Relaxed structures: Pnma Ir3Si4(100) on P63/mmc Mg(0001)

6 cells of Ir3Si4(100) on 15 of Mg(0001), with [02-1] along [1-210]; the film is strained by +0.9% and −0.9% in the plane and +0.1% along its normal. The learned potential PET-MAD placed the film on the substrate, for up to three pairs of terminations. DFT then relaxed up to 6 Å on each side of the interface, with the rest of the substrate held and the rest of the film rigid, and the same atoms of each slab alone.

The interface (72 Ir, 75 Mg and 96 Si atoms), relaxed in r2SCAN+rVV10:
243
Lattice="-4.7126 -8.1625 0 10.9962 -8.1625 0 0 0 44.8" pbc="T T F"
Mg 3.142 -12.697 7.277
Mg 6.284 -12.697 7.277
Mg -1.571 -9.976 7.277
Mg 1.571 -9.976 7.277
Mg 4.713 -9.976 7.277
Mg 7.855 -9.976 7.277
Mg -3.142 -7.255 7.277
Mg 0 -7.255 7.277
Mg 3.142 -7.255 7.277
Mg 6.284 -7.255 7.277
Mg 9.425 -7.255 7.277
Mg -1.571 -4.534 7.277
Mg 1.571 -4.534 7.277
Mg 4.713 -4.534 7.277
Mg 0 -1.814 7.277
Mg 6.285 -14.512 9.894
Mg 1.572 -11.791 9.894
Mg 4.714 -11.791 9.894
Mg 7.856 -11.791 9.894
Mg -3.14 -9.07 9.894
Mg 0.001 -9.07 9.894
Mg 3.143 -9.07 9.894
Mg 6.285 -9.07 9.894
Mg 9.427 -9.07 9.894
Mg -1.57 -6.35 9.894
Mg 1.572 -6.35 9.894
Mg 4.714 -6.35 9.894
Mg 7.856 -6.35 9.894
Mg 0.001 -3.629 9.894
Mg 3.143 -3.629 9.894
Mg 3.142 -12.697 12.491
Mg 6.284 -12.697 12.491
Mg -1.571 -9.976 12.491
Mg 1.571 -9.976 12.491
Mg 4.713 -9.976 12.491
Mg 7.854 -9.976 12.491
Mg -3.142 -7.256 12.491
Mg 0 -7.256 12.491
Mg 3.142 -7.256 12.491
Mg 6.284 -7.256 12.491
Mg 9.425 -7.256 12.491
Mg -1.571 -4.535 12.491
Mg 1.571 -4.535 12.491
Mg 4.713 -4.535 12.491
Mg 0 -1.814 12.491
Mg -3.116 -9.043 14.818
Mg 9.41 -9.065 14.924
Mg 4.601 -11.773 14.99
Mg 0.097 -9.035 15.008
Mg 7.922 -6.4 14.958
Mg 1.602 -6.263 15.03
Mg 7.762 -11.89 15.073
Mg -1.612 -6.37 15.109
Mg 4.836 -6.313 15.097
Mg 3.11 -3.658 15.082
Mg 1.55 -11.744 15.235
Mg 6.264 -9.119 15.239
Mg 3.175 -9.022 15.151
Mg 6.24 -14.589 15.322
Mg -0.066 -3.616 15.376
Mg -1.664 -9.77 17.172
Mg 0.192 -1.188 17.309
Mg 8.338 -10.201 17.385
Mg 0.083 -7.147 17.421
Mg 6.918 -5.616 17.517
Mg 5.876 -12.382 17.585
Mg 3.317 -7.074 17.58
Mg 3.275 -10.676 17.89
Mg 4.375 -4.201 17.934
Mg -3.031 -6.817 18.064
Mg 1.398 -4.217 18.24
Mg 9.38 -7.294 18.363
Mg 5.994 -8.799 18.509
Mg -1.488 -4.54 18.658
Mg 0.711 -9.836 18.92
Si 3.894 -13.081 19.593
Si 5.224 -6.271 19.611
Si -0.293 -2.281 19.624
Si 7.232 -11.43 19.703
Si -1.797 -8.825 19.678
Si 1.668 -7.383 19.717
Ir 1.666 -12.322 19.877
Ir 4.961 -10.992 19.953
Ir 8.569 -9.508 19.984
Ir -4.096 -8.334 19.975
Ir -0.603 -6.81 19.983
Ir 3.012 -5.507 19.967
Ir 7.982 -13.357 21.004
Ir -0.938 -10.687 21.029
Ir 2.404 -9.318 21.017
Ir 4.587 -14.849 21.093
Ir 5.883 -8.05 21.113
Ir 0.38 -4.019 21.076
Si 5.692 -12.727 21.436
Si 3.625 -7.28 21.448
Si 7.026 -5.921 21.436
Si 1.492 -1.872 21.445
Si 9.119 -11.305 21.477
Si 0.142 -8.568 21.469
Si 1.374 -11.671 22.157
Si 4.756 -10.294 22.192
Si 8.165 -8.902 22.218
Si -4.169 -7.579 22.203
Si -0.763 -6.184 22.234
Si 2.679 -4.858 22.198
Si 4.194 -13.903 23.199
Si 7.591 -12.547 23.174
Si -1.304 -9.836 23.182
Si 2.088 -8.469 23.178
Si 5.502 -7.098 23.214
Si 0.01 -3.044 23.203
Ir 5.422 -12.023 23.794
Ir 8.829 -10.67 23.796
Ir 2.883 -10.575 23.797
Ir 6.294 -9.212 23.825
Ir -0.088 -7.946 23.798
Ir 9.691 -7.854 23.836
Ir 3.324 -6.591 23.796
Ir -2.632 -6.503 23.797
Ir 6.731 -5.216 23.784
Ir 0.799 -5.141 23.825
Ir 4.204 -3.776 23.799
Ir 1.231 -1.155 23.782
Si 6.222 -14.138 24.826
Si 0.73 -10.064 24.82
Si 4.129 -8.71 24.822
Si 7.535 -7.339 24.829
Si -1.372 -4.634 24.826
Si 2.049 -3.267 24.827
Si 3.484 -12.104 25.588
Si 6.888 -10.744 25.588
Si -2.014 -8.023 25.588
Si 1.39 -6.663 25.588
Si 4.793 -5.302 25.588
Si -0.705 -1.221 25.588
Ir 5.644 -12.628 26.609
Ir 9.047 -11.268 26.609
Ir 0.146 -8.547 26.609
Ir 3.549 -7.186 26.609
Ir 6.953 -5.826 26.609
Ir 1.455 -1.745 26.609
Ir 2.685 -9.977 26.651
Ir 6.088 -8.617 26.651
Ir 9.492 -7.256 26.651
Ir -2.813 -5.896 26.651
Ir 0.59 -4.535 26.651
Ir 3.994 -3.175 26.651
Si 1.451 -11.855 27.22
Si 4.855 -10.495 27.22
Si 8.259 -9.135 27.22
Si -4.047 -7.774 27.22
Si -0.643 -6.414 27.22
Si 2.76 -5.053 27.22
Si 4.122 -13.723 28.225
Si 7.526 -12.363 28.225
Si -1.376 -9.642 28.225
Si 2.028 -8.281 28.225
Si 5.431 -6.921 28.225
Si -0.067 -2.84 28.225
Si 2.97 -10.735 28.993
Si 6.373 -9.374 28.993
Si 9.777 -8.014 28.993
Si -2.528 -6.654 28.993
Si 0.875 -5.293 28.993
Si 4.279 -3.933 28.993
Ir 1.856 -12.915 29.337
Ir 5.26 -11.555 29.337
Ir 8.664 -10.194 29.337
Ir -3.642 -8.834 29.337
Ir -0.238 -7.473 29.337
Ir 3.165 -6.113 29.337
Ir 4.367 -14.393 30.53
Ir 7.771 -13.032 30.53
Ir -1.131 -10.311 30.53
Ir 2.272 -8.951 30.53
Ir 5.676 -7.591 30.53
Ir 0.178 -3.509 30.53
Si 6.659 -15.213 30.876
Si 1.161 -11.132 30.876
Si 4.565 -9.772 30.876
Si 7.968 -8.411 30.876
Si -0.934 -5.69 30.876
Si 2.47 -4.33 30.876
Si 5.501 -12.235 31.64
Si 8.905 -10.875 31.64
Si 0.003 -8.154 31.64
Si 3.407 -6.794 31.64
Si 6.81 -5.433 31.64
Si 1.312 -1.352 31.64
Si 2.681 -10.002 32.66
Si 6.084 -8.641 32.66
Si 9.488 -7.281 32.66
Si -2.817 -5.92 32.66
Si 0.586 -4.56 32.66
Si 3.99 -3.2 32.66
Ir 3.976 -13.318 33.221
Ir 7.379 -11.957 33.221
Ir 1.45 -11.874 33.216
Ir 4.853 -10.514 33.216
Ir -1.522 -9.236 33.221
Ir 8.257 -9.153 33.216
Ir 1.881 -7.876 33.221
Ir -4.048 -7.793 33.216
Ir 5.285 -6.516 33.221
Ir -0.645 -6.432 33.216
Ir 2.759 -5.072 33.216
Ir -0.213 -2.434 33.221
Si 6.135 -13.835 34.289
Si 0.637 -9.753 34.289
Si 4.04 -8.393 34.289
Si 7.444 -7.033 34.289
Si -1.458 -4.312 34.289
Si 1.946 -2.951 34.289
Si 3.405 -11.846 35.06
Si 6.808 -10.486 35.06
Si 10.212 -9.125 35.06
Si -2.093 -7.765 35.06
Si 1.31 -6.404 35.06
Si 4.714 -5.044 35.06
Ir 4.216 -13.98 36.007
Ir 7.62 -12.62 36.007
Ir -1.282 -9.899 36.007
Ir 2.121 -8.539 36.007
Ir 5.525 -7.178 36.007
Ir 0.027 -3.097 36.007
Ir 6.742 -15.424 36.065
Ir 1.243 -11.343 36.065
Ir 4.647 -9.982 36.065
Ir 8.051 -8.622 36.065
Ir -0.851 -5.901 36.065
Ir 2.552 -4.541 36.065
Si 5.454 -12.122 36.666
Si 8.858 -10.762 36.666
Si -0.044 -8.041 36.666
Si 3.359 -6.68 36.666
Si 6.763 -5.32 36.666
Si 1.265 -1.239 36.666
Si 2.753 -10.188 37.558
Si 6.156 -8.827 37.558
Si 9.56 -7.467 37.558
Si -2.745 -6.106 37.558
Si 0.658 -4.746 37.558
Si 4.062 -3.385 37.558

The strained slab of Pnma Ir3Si4(100) alone (72 Ir and 96 Si atoms), relaxed in r2SCAN+rVV10:
168
Lattice="-4.7126 -8.1625 0 10.9962 -8.1625 0 0 0 32" pbc="T T F"
Si 3.944 -13.271 6.94
Si 1.85 -7.829 6.94
Si -0.245 -2.387 6.94
Si 7.12 -11.319 7.245
Si -1.782 -8.598 7.245
Si 5.026 -5.877 7.245
Ir 1.875 -12.29 7.465
Ir 4.788 -11.14 7.464
Ir 8.682 -9.569 7.464
Ir -4.114 -8.42 7.464
Ir -0.219 -6.848 7.464
Ir 2.694 -5.699 7.464
Ir 4.598 -14.952 8.518
Ir 7.923 -13.32 8.499
Ir -0.979 -10.599 8.5
Ir 2.503 -9.51 8.518
Ir 5.828 -7.878 8.5
Ir 0.408 -4.069 8.518
Si 5.658 -12.792 8.838
Si 0.266 -8.643 8.842
Si 3.564 -7.35 8.838
Si 7.073 -5.922 8.842
Si -1.829 -3.201 8.842
Si 1.469 -1.909 8.838
Si 1.331 -11.617 9.612
Si 4.752 -10.268 9.613
Si 8.138 -8.896 9.612
Si -4.15 -7.548 9.613
Si -0.764 -6.175 9.612
Si 2.657 -4.827 9.613
Si 4.192 -13.918 10.603
Si 7.584 -12.522 10.614
Si -1.318 -9.801 10.614
Si 2.097 -8.476 10.603
Si 5.489 -7.08 10.614
Si 0.003 -3.035 10.603
Ir 5.408 -12.027 11.198
Ir 8.827 -10.655 11.196
Ir 6.288 -9.212 11.226
Ir -0.075 -7.934 11.195
Ir 3.314 -6.585 11.198
Ir -2.614 -6.491 11.226
Ir 6.732 -5.213 11.195
Ir 4.193 -3.77 11.226
Ir 1.219 -1.144 11.198
Ir 2.884 -10.569 11.272
Ir 9.691 -7.848 11.272
Ir 0.789 -5.127 11.272
Si 6.223 -14.14 12.242
Si 0.724 -10.057 12.245
Si 4.128 -8.698 12.242
Si 7.531 -7.336 12.245
Si -1.371 -4.615 12.245
Si 2.034 -3.256 12.242
Si 3.479 -12.104 13.011
Si 6.882 -10.744 13.011
Si 10.286 -9.383 13.011
Si -2.019 -8.023 13.011
Si 1.384 -6.662 13.011
Si 4.788 -5.302 13.011
Ir 5.638 -12.628 14.031
Ir 9.042 -11.267 14.031
Ir 0.14 -8.546 14.031
Ir 3.544 -7.186 14.031
Ir 6.947 -5.826 14.031
Ir 1.449 -1.744 14.031
Ir 2.679 -9.977 14.073
Ir 6.083 -8.617 14.073
Ir 9.486 -7.256 14.073
Ir -2.819 -5.896 14.073
Ir 0.585 -4.535 14.073
Ir 3.988 -3.175 14.073
Si 1.446 -11.855 14.642
Si 4.85 -10.495 14.642
Si 8.253 -9.134 14.642
Si -4.052 -7.774 14.642
Si -0.648 -6.414 14.642
Si 2.755 -5.053 14.642
Si 4.117 -13.723 15.647
Si 7.52 -12.363 15.647
Si -1.381 -9.642 15.647
Si 2.022 -8.281 15.647
Si 5.426 -6.921 15.647
Si -0.072 -2.84 15.647
Si 2.964 -10.735 16.416
Si 6.368 -9.374 16.416
Si 9.771 -8.014 16.416
Si -2.534 -6.653 16.416
Si 0.87 -5.293 16.416
Si 4.273 -3.933 16.416
Ir 1.851 -12.915 16.759
Ir 5.255 -11.554 16.759
Ir 8.658 -10.194 16.759
Ir -3.647 -8.834 16.759
Ir -0.244 -7.473 16.759
Ir 3.16 -6.113 16.759
Ir 4.362 -14.393 17.952
Ir 7.765 -13.032 17.952
Ir -1.137 -10.311 17.952
Ir 2.267 -8.951 17.952
Ir 5.671 -7.59 17.952
Ir 0.173 -3.509 17.952
Si 6.654 -15.213 18.298
Si 1.156 -11.132 18.298
Si 4.559 -9.771 18.298
Si 7.963 -8.411 18.298
Si -0.939 -5.69 18.298
Si 2.465 -4.33 18.298
Si 5.496 -12.235 19.062
Si 8.9 -10.875 19.062
Si -0.002 -8.154 19.062
Si 3.401 -6.793 19.062
Si 6.805 -5.433 19.062
Si 1.307 -1.352 19.062
Si 2.675 -10.001 20.082
Si 6.079 -8.641 20.082
Si 9.483 -7.281 20.082
Si -2.823 -5.92 20.082
Si 0.581 -4.56 20.082
Si 3.985 -3.199 20.082
Ir 3.97 -13.318 20.644
Ir 7.374 -11.957 20.644
Ir 1.444 -11.874 20.638
Ir 4.848 -10.514 20.638
Ir -1.528 -9.236 20.644
Ir 8.251 -9.153 20.638
Ir 1.876 -7.876 20.644
Ir -4.054 -7.793 20.638
Ir 5.279 -6.515 20.644
Ir -0.65 -6.432 20.638
Ir 2.753 -5.072 20.638
Ir -0.219 -2.434 20.644
Si 6.13 -13.834 21.712
Si 0.631 -9.753 21.712
Si 4.035 -8.393 21.712
Si 7.439 -7.032 21.712
Si -1.463 -4.311 21.712
Si 1.94 -2.951 21.712
Si 3.399 -11.846 22.482
Si 6.803 -10.485 22.482
Si 10.207 -9.125 22.482
Si -2.099 -7.765 22.482
Si 1.305 -6.404 22.482
Si 4.708 -5.044 22.482
Ir 4.211 -13.98 23.429
Ir 7.614 -12.62 23.429
Ir -1.288 -9.899 23.429
Ir 2.116 -8.539 23.429
Ir 5.52 -7.178 23.429
Ir 0.021 -3.097 23.429
Ir 6.736 -15.424 23.487
Ir 1.238 -11.343 23.487
Ir 4.642 -9.982 23.487
Ir 8.045 -8.622 23.487
Ir -0.857 -5.901 23.487
Ir 2.547 -4.54 23.487
Si 5.449 -12.122 24.088
Si 8.852 -10.761 24.088
Si -0.049 -8.041 24.088
Si 3.354 -6.68 24.088
Si 6.758 -5.32 24.088
Si 1.26 -1.238 24.088
Si 2.747 -10.187 24.98
Si 6.151 -8.827 24.98
Si 9.555 -7.466 24.98
Si -2.751 -6.106 24.98
Si 0.653 -4.746 24.98
Si 4.056 -3.385 24.98

The interface (72 Ir, 75 Mg and 96 Si atoms), relaxed in r2SCAN+rVV10:
243
Lattice="-4.7126 -8.1625 0 10.9962 -8.1625 0 0 0 43.2" pbc="T T F"
Mg 3.142 -12.697 6.642
Mg 6.284 -12.697 6.642
Mg -1.571 -9.976 6.642
Mg 1.571 -9.976 6.642
Mg 4.713 -9.976 6.642
Mg 7.855 -9.976 6.642
Mg -3.142 -7.255 6.642
Mg 0 -7.255 6.642
Mg 3.142 -7.255 6.642
Mg 6.284 -7.255 6.642
Mg 9.425 -7.255 6.642
Mg -1.571 -4.534 6.642
Mg 1.571 -4.534 6.642
Mg 4.713 -4.534 6.642
Mg 0 -1.814 6.642
Mg 6.285 -14.512 9.258
Mg 1.572 -11.791 9.258
Mg 4.714 -11.791 9.258
Mg 7.856 -11.791 9.258
Mg -3.14 -9.07 9.258
Mg 0.001 -9.07 9.258
Mg 3.143 -9.07 9.258
Mg 6.285 -9.07 9.258
Mg 9.427 -9.07 9.258
Mg -1.57 -6.35 9.258
Mg 1.572 -6.35 9.258
Mg 4.714 -6.35 9.258
Mg 7.856 -6.35 9.258
Mg 0.001 -3.629 9.258
Mg 3.143 -3.629 9.258
Mg 3.142 -12.697 11.855
Mg 6.284 -12.697 11.855
Mg -1.571 -9.976 11.855
Mg 1.571 -9.976 11.855
Mg 4.713 -9.976 11.855
Mg 7.854 -9.976 11.855
Mg -3.142 -7.256 11.855
Mg 0 -7.256 11.855
Mg 3.142 -7.256 11.855
Mg 6.284 -7.256 11.855
Mg 9.425 -7.256 11.855
Mg -1.571 -4.535 11.855
Mg 1.571 -4.535 11.855
Mg 4.713 -4.535 11.855
Mg 0 -1.814 11.855
Mg 3.223 -3.58 14.25
Mg -0.171 -3.599 14.281
Mg 6.39 -9.001 14.376
Mg -1.542 -6.424 14.357
Mg 4.718 -6.376 14.396
Mg 1.609 -6.346 14.445
Mg 6.306 -14.552 14.487
Mg 1.634 -11.751 14.54
Mg 4.73 -11.825 14.497
Mg 7.767 -11.836 14.498
Mg -3.143 -9.207 14.501
Mg 9.433 -9.073 14.46
Mg 7.848 -6.285 14.454
Mg 0.021 -9.1 14.584
Mg 3.196 -9.05 14.572
Mg 1.489 -4.095 16.461
Mg 4.419 -4.544 16.732
Mg 5.292 -10.006 16.812
Mg -3.003 -7.385 16.836
Mg -1.412 -4.708 16.811
Mg 9.164 -7.28 16.934
Mg 0.197 -7.301 17.04
Mg 6.139 -7.014 17.03
Mg 8.22 -10.527 17.222
Mg 3.247 -12.675 17.297
Mg 1.697 -9.806 17.327
Mg 3.147 -7.092 17.34
Mg 0.041 -1.704 17.291
Mg 6.482 -12.841 17.494
Mg -1.649 -9.926 17.532
Si 7.307 -8.774 18.727
Si 6.151 -15.787 18.818
Si -1.449 -6.362 18.817
Si 1.943 -5.02 18.765
Si 0.737 -11.818 18.871
Si 3.981 -10.482 18.914
Ir 6.247 -10.794 19.541
Ir 9.492 -9.488 19.545
Ir -2.711 -8.203 19.631
Ir 4.091 -5.482 19.62
Ir -2.278 -4.206 19.584
Ir 1.111 -2.871 19.608
Ir 5.292 -13.703 19.732
Ir -0.124 -9.645 19.713
Ir 3.16 -8.34 19.75
Ir 0.709 -6.839 19.71
Ir 6.617 -6.819 19.818
Ir 2.823 -12.307 19.912
Si 7.484 -14.204 20.231
Si 5.354 -8.712 20.24
Si -0.12 -4.714 20.198
Si 3.289 -3.335 20.18
Si 8.779 -7.393 20.277
Si 1.982 -10.185 20.359
Si 8.087 -10.644 21.23
Si 0.434 -1.16 21.196
Si 4.774 -11.942 21.292
Si -0.85 -7.927 21.269
Si 2.576 -6.558 21.286
Si 5.898 -5.152 21.366
Si -1.986 -4.894 22.012
Si 1.391 -3.552 22.002
Si 5.622 -14.44 22.067
Si 0.078 -10.362 22.072
Si 3.51 -9.005 22.093
Si 6.915 -7.635 22.084
Ir 5.803 -9.805 22.398
Ir 9.213 -8.454 22.406
Ir -3.086 -7.049 22.406
Ir 0.287 -5.702 22.411
Ir 3.676 -4.367 22.39
Ir 2.371 -11.159 22.488
Ir 4.928 -12.635 23.599
Ir 8.32 -11.283 23.566
Ir -0.612 -8.561 23.592
Ir 2.808 -7.19 23.598
Ir 6.206 -5.835 23.625
Ir 0.71 -1.774 23.557
Si 7.216 -13.461 23.935
Si 5.104 -8.023 23.941
Si 8.518 -6.656 23.934
Si -0.392 -3.947 23.931
Si 2.99 -2.587 23.928
Si 1.687 -9.375 23.955
Si 2.639 -11.819 24.709
Si 6.042 -10.459 24.709
Si 9.446 -9.098 24.709
Si -2.86 -7.738 24.709
Si 0.544 -6.377 24.709
Si 3.948 -5.017 24.709
Si 5.31 -13.677 25.712
Si -0.188 -9.596 25.712
Si 3.216 -8.235 25.712
Si 6.619 -6.875 25.712
Si -2.282 -4.154 25.712
Si 1.121 -2.793 25.712
Ir 7.482 -14.195 26.282
Ir 4.52 -11.55 26.329
Ir 7.923 -10.19 26.329
Ir 1.983 -10.114 26.282
Ir 5.387 -8.754 26.282
Ir -0.978 -7.469 26.329
Ir 8.791 -7.393 26.282
Ir 2.425 -6.109 26.329
Ir -0.111 -4.672 26.282
Ir 5.829 -4.748 26.329
Ir 3.293 -3.312 26.282
Ir 0.331 -0.667 26.329
Si 3.275 -13.43 27.344
Si 6.678 -12.07 27.344
Si -2.223 -9.349 27.344
Si 1.18 -7.989 27.344
Si 4.584 -6.628 27.344
Si -0.914 -2.547 27.344
Si 6.023 -15.47 28.099
Si 0.525 -11.388 28.099
Si 3.928 -10.028 28.099
Si 7.332 -8.667 28.099
Si -1.57 -5.947 28.099
Si 1.834 -4.586 28.099
Ir 7.267 -13.585 29.119
Ir 1.769 -9.504 29.119
Ir 5.172 -8.144 29.119
Ir 8.576 -6.783 29.119
Ir -0.326 -4.062 29.119
Ir 3.078 -2.702 29.119
Ir 4.728 -12.155 29.161
Ir 8.131 -10.794 29.161
Ir -0.77 -8.074 29.161
Ir 2.633 -6.713 29.161
Ir 6.037 -5.353 29.161
Ir 0.539 -1.272 29.161
Si 2.557 -11.637 29.731
Si 5.961 -10.277 29.731
Si 9.364 -8.916 29.731
Si -2.941 -7.556 29.731
Si 0.463 -6.195 29.731
Si 3.866 -4.835 29.731
Si 5.385 -13.851 30.735
Si -0.113 -9.769 30.735
Si 3.29 -8.409 30.735
Si 6.694 -7.048 30.735
Si -2.208 -4.328 30.735
Si 1.196 -2.967 30.735
Si 4.443 -11.397 31.504
Si 7.846 -10.037 31.504
Si -1.056 -7.316 31.504
Si 2.348 -5.955 31.504
Si 5.752 -4.595 31.504
Si 0.254 -0.514 31.504
Ir 2.15 -10.577 31.847
Ir 5.553 -9.216 31.847
Ir 8.957 -7.856 31.847
Ir -3.348 -6.495 31.847
Ir 0.055 -5.135 31.847
Ir 3.459 -3.775 31.847
Ir 5.126 -13.143 33.022
Ir 8.529 -11.783 33.022
Ir -0.372 -9.062 33.022
Ir 3.031 -7.701 33.022
Ir 6.435 -6.341 33.022
Ir 0.937 -2.26 33.022
Si 2.843 -12.363 33.42
Si 6.246 -11.002 33.42
Si 9.65 -9.642 33.42
Si -2.655 -8.281 33.42
Si 0.748 -6.921 33.42
Si 4.152 -5.561 33.42
Si 7.405 -13.98 34.132
Si 1.907 -9.899 34.132
Si 5.311 -8.539 34.132
Si 8.714 -7.178 34.132
Si -0.187 -4.457 34.132
Si 3.216 -3.097 34.132
Si 4.713 -12.137 35.258
Si 8.117 -10.776 35.258
Si -0.785 -8.055 35.258
Si 2.619 -6.695 35.258
Si 6.022 -5.335 35.258
Si 0.524 -1.253 35.258
Ir 5.546 -14.293 35.664
Ir 2.543 -11.641 35.698
Ir 5.947 -10.28 35.698
Ir 0.048 -10.212 35.664
Ir 3.452 -8.851 35.664
Ir 9.35 -8.92 35.698
Ir -2.955 -7.559 35.698
Ir 6.856 -7.491 35.664
Ir 0.449 -6.199 35.698
Ir -2.046 -4.77 35.664
Ir 3.852 -4.839 35.698
Ir 1.357 -3.41 35.664
Si 3.415 -13.85 36.604
Si 6.819 -12.489 36.604
Si -2.083 -9.768 36.604
Si 1.321 -8.408 36.604
Si 4.724 -7.048 36.604
Si -0.774 -2.966 36.604

The strained slab of Pnma Ir3Si4(100) alone (72 Ir and 96 Si atoms), relaxed in r2SCAN+rVV10:
168
Lattice="-4.7126 -8.1625 0 10.9962 -8.1625 0 0 0 32" pbc="T T F"
Si 6.23 -16.053 7.179
Si 0.735 -11.968 7.179
Si 4.117 -10.556 7.174
Si 7.513 -9.184 7.155
Si -1.371 -6.506 7.179
Si 2.018 -5.103 7.156
Ir 5.351 -13.805 8.123
Ir 6.255 -10.976 8.137
Ir -0.142 -9.713 8.124
Ir 3.231 -8.36 8.125
Ir 6.664 -6.974 8.119
Ir 0.766 -6.903 8.149
Ir -2.264 -4.286 8.123
Ir 1.154 -2.901 8.113
Ir 2.871 -12.369 8.161
Ir 9.633 -9.653 8.156
Ir -2.636 -8.297 8.169
Ir 4.139 -5.561 8.157
Si 2.019 -10.233 8.514
Si 5.412 -8.829 8.504
Si 8.827 -7.498 8.507
Si -3.48 -6.156 8.507
Si -0.087 -4.76 8.497
Si 3.325 -3.405 8.498
Si 4.718 -12.035 9.669
Si 8.088 -10.689 9.675
Si -0.782 -7.953 9.67
Si 2.598 -6.597 9.683
Si 6.002 -5.233 9.665
Si 0.494 -1.16 9.668
Si 5.64 -14.516 10.391
Si 0.138 -10.431 10.392
Si 3.541 -9.073 10.393
Si 6.945 -7.702 10.389
Si -1.958 -4.995 10.391
Si 1.445 -3.623 10.386
Ir 2.414 -11.217 10.774
Ir 5.818 -9.85 10.768
Ir 9.222 -8.49 10.773
Ir -3.08 -7.135 10.776
Ir 0.321 -5.766 10.77
Ir 3.72 -4.405 10.771
Ir 4.944 -12.707 11.939
Ir 8.338 -11.345 11.941
Ir -0.558 -8.624 11.941
Ir 2.845 -7.263 11.945
Ir 6.248 -5.902 11.94
Ir 0.746 -1.822 11.94
Si 7.232 -13.525 12.285
Si 1.732 -9.443 12.285
Si 5.137 -8.08 12.284
Si 8.539 -6.718 12.283
Si -0.364 -3.998 12.283
Si 3.039 -2.637 12.284
Si 2.677 -11.881 13.06
Si 6.08 -10.521 13.06
Si 9.484 -9.16 13.06
Si -2.821 -7.8 13.06
Si 0.582 -6.44 13.06
Si 3.986 -5.079 13.06
Si 5.348 -13.739 14.063
Si -0.15 -9.658 14.063
Si 3.254 -8.298 14.063
Si 6.657 -6.937 14.063
Si -2.244 -4.216 14.063
Si 1.159 -2.856 14.063
Ir 2.022 -10.176 14.632
Ir 5.425 -8.816 14.632
Ir 8.829 -7.455 14.632
Ir -3.477 -6.095 14.632
Ir -0.073 -4.735 14.632
Ir 3.331 -3.374 14.632
Ir 4.558 -11.613 14.68
Ir 7.961 -10.252 14.68
Ir -0.94 -7.532 14.68
Ir 2.463 -6.171 14.68
Ir 5.867 -4.811 14.68
Ir 0.369 -0.729 14.68
Si 3.313 -13.493 15.695
Si 6.716 -12.132 15.695
Si -2.185 -9.412 15.695
Si 1.218 -8.051 15.695
Si 4.622 -6.691 15.695
Si -0.876 -2.609 15.695
Si 6.061 -15.532 16.449
Si 0.563 -11.451 16.449
Si 3.966 -10.09 16.449
Si 7.37 -8.73 16.449
Si -1.532 -6.009 16.449
Si 1.872 -4.649 16.449
Ir 7.305 -13.648 17.47
Ir 4.766 -12.217 17.512
Ir 8.169 -10.857 17.512
Ir 1.807 -9.566 17.47
Ir 5.21 -8.206 17.47
Ir -0.732 -8.136 17.512
Ir 2.671 -6.776 17.512
Ir 8.614 -6.846 17.47
Ir 6.075 -5.415 17.512
Ir -0.288 -4.125 17.47
Ir 3.116 -2.764 17.47
Ir 0.577 -1.334 17.512
Si 2.595 -11.699 18.081
Si 5.999 -10.339 18.081
Si 9.403 -8.979 18.081
Si -2.903 -7.618 18.081
Si 0.501 -6.258 18.081
Si 3.905 -4.897 18.081
Si 5.423 -13.913 19.086
Si -0.075 -9.832 19.086
Si 3.328 -8.471 19.086
Si 6.732 -7.111 19.086
Si -2.17 -4.39 19.086
Si 1.234 -3.03 19.086
Si 4.481 -11.46 19.854
Si 7.884 -10.099 19.854
Si -1.017 -7.378 19.854
Si 2.386 -6.018 19.854
Si 5.79 -4.657 19.854
Si 0.292 -0.576 19.854
Ir 2.188 -10.639 20.198
Ir 5.591 -9.279 20.198
Ir 8.995 -7.918 20.198
Ir -3.31 -6.558 20.198
Ir 0.093 -5.197 20.198
Ir 3.497 -3.837 20.198
Ir 5.164 -13.205 21.373
Ir 8.568 -11.845 21.373
Ir -0.334 -9.124 21.373
Ir 3.069 -7.764 21.373
Ir 6.473 -6.403 21.373
Ir 0.975 -2.322 21.373
Si 2.881 -12.425 21.77
Si 6.284 -11.065 21.77
Si 9.688 -9.704 21.77
Si -2.617 -8.344 21.77
Si 0.786 -6.983 21.77
Si 4.19 -5.623 21.77
Si 7.444 -14.043 22.483
Si 1.945 -9.961 22.483
Si 5.349 -8.601 22.483
Si 8.752 -7.241 22.483
Si -0.149 -4.52 22.483
Si 3.254 -3.159 22.483
Si 4.751 -12.199 23.608
Si 8.155 -10.839 23.608
Si -0.747 -8.118 23.608
Si 2.657 -6.757 23.608
Si 6.06 -5.397 23.608
Si 0.562 -1.316 23.608
Ir 5.585 -14.356 24.015
Ir 2.581 -11.703 24.049
Ir 0.087 -10.274 24.015
Ir 5.985 -10.343 24.049
Ir 9.388 -8.982 24.049
Ir 3.49 -8.914 24.015
Ir -2.917 -7.622 24.049
Ir 6.894 -7.553 24.015
Ir 0.487 -6.261 24.049
Ir 3.89 -4.901 24.049
Ir -2.008 -4.833 24.015
Ir 1.396 -3.472 24.015
Si 3.453 -13.912 24.955
Si 6.857 -12.552 24.955
Si -2.045 -9.831 24.955
Si 1.359 -8.47 24.955
Si 4.762 -7.11 24.955
Si -0.736 -3.029 24.955
